Relaxed crystal structures

AgCuAl2O4 (R-3m), relaxed in r2SCAN+rVV10:
{"group": "R-3m", "cell": {"a": 2.855, "c": 35.264}, "sites": [["Cu", "3a", 0, 0, 0], ["Ag", "3b", 0, 0, 0.5], ["Al", "6c", 0, 0, 0.2535], ["O", "6c", 0, 0, 0.0526], ["O", "6c", 0, 0, 0.4403]]}

NaAgAl2O4 (P-3m1), relaxed in r2SCAN+rVV10:
{"group": "P-3m1", "cell": {"a": 2.865, "c": 11.378}, "sites": [["Ag", "1a", 0, 0, 0], ["Na", "1b", 0, 0, 0.5], ["Al", "2d", "1/3", "2/3", 0.2685], ["O", "2c", 0, 0, 0.1851], ["O", "2d", "2/3", "1/3", 0.357]]}

AgCuSc2O4 (R-3m), relaxed in r2SCAN+rVV10:
{"group": "R-3m", "cell": {"a": 3.196, "c": 35.585}, "sites": [["Cu", "3a", 0, 0, 0], ["Ag", "3b", 0, 0, 0.5], ["Sc", "6c", 0, 0, 0.2536], ["O", "6c", 0, 0, 0.0511], ["O", "6c", 0, 0, 0.4419]]}

AgBe2AlO4 (P-3m1), relaxed in r2SCAN+rVV10:
{"group": "P-3m1", "cell": {"a": 2.785, "c": 10.477}, "sites": [["Al", "1a", 0, 0, 0], ["Ag", "1b", 0, 0, 0.5], ["Be", "2d", "1/3", "2/3", 0.25], ["O", "2d", "1/3", "2/3", 0.0941], ["O", "2c", 0, 0, 0.2964]]}

AgAuSc2O4 (R-3m), relaxed in r2SCAN+rVV10:
{"group": "R-3m", "cell": {"a": 3.204, "c": 36.819}, "sites": [["Au", "3a", 0, 0, 0], ["Ag", "3b", 0, 0, 0.5], ["Sc", "6c", 0, 0, 0.2506], ["O", "6c", 0, 0, 0.0554], ["O", "6c", 0, 0, 0.4438]]}

AgAuSc2O4 (P2/c), relaxed in r2SCAN+rVV10:
{"group": "P2/c", "cell": {"a": 6.423, "b": 6.397, "c": 5.545, "beta": 106.73}, "sites": [["Au", "2e", 0, 0.126, 0.25], ["Ag", "2e", 0, 0.6294, 0.25], ["Sc", "2f", 0.5, 0.3785, 0.25], ["Sc", "2f", 0.5, 0.8721, 0.25], ["O", "4g", 0.3303, 0.124, 0.3593], ["O", "4g", 0.339, 0.6268, 0.364]]}

AgAuSc2O4 (P2/m), relaxed in r2SCAN+rVV10:
{"group": "P2/m", "cell": {"a": 6.42, "b": 3.203, "c": 5.538, "beta": 106.61}, "sites": [["Au", "1a", 0, 0, 0], ["Ag", "1f", 0, 0.5, 0.5], ["Sc", "1g", 0.5, 0, 0.5], ["Sc", "1e", 0.5, 0.5, 0], ["O", "2m", 0.3298, 0, 0.108], ["O", "2n", 0.3397, 0.5, 0.6156]]}

AgCuAl2O4 (C2/c), relaxed in r2SCAN+rVV10:
{"group": "C2/c", "cell": {"a": 12.232, "b": 5.71, "c": 4.934, "beta": 105.94}, "sites": [["Cu", "4e", 0, 0.126, 0.25], ["Ag", "4e", 0, 0.6318, 0.25], ["Al", "8f", 0.2536, 0.3749, 0.2526], ["O", "8f", 0.1614, 0.129, 0.3591], ["O", "8f", 0.175, 0.6201, 0.3637]]}

LiAgCu2I4 (I-42m), relaxed in r2SCAN:
{"group": "I-42m", "cell": {"a": 6.181, "c": 12.772}, "sites": [["Ag", "2a", 0, 0, 0], ["Li", "2b", 0, 0, 0.5], ["Cu", "4d", 0, 0.5, 0.25], ["I", "8i", 0.2561, 0.2561, 0.1361]]}

AgAuSc2O4 (Pbcm), relaxed in r2SCAN+rVV10:
{"group": "Pbcm", "cell": {"a": 6.397, "b": 5.546, "c": 12.302}, "sites": [["Au", "4d", 0.126, 0.084, 0.25], ["Ag", "4d", 0.6294, 0.0822, 0.25], ["Sc", "4c", 0.3785, 0.25, 0], ["Sc", "4c", 0.8721, 0.25, 0], ["O", "8e", 0.124, 0.0841, 0.0848], ["O", "8e", 0.6268, 0.0823, 0.0805]]}
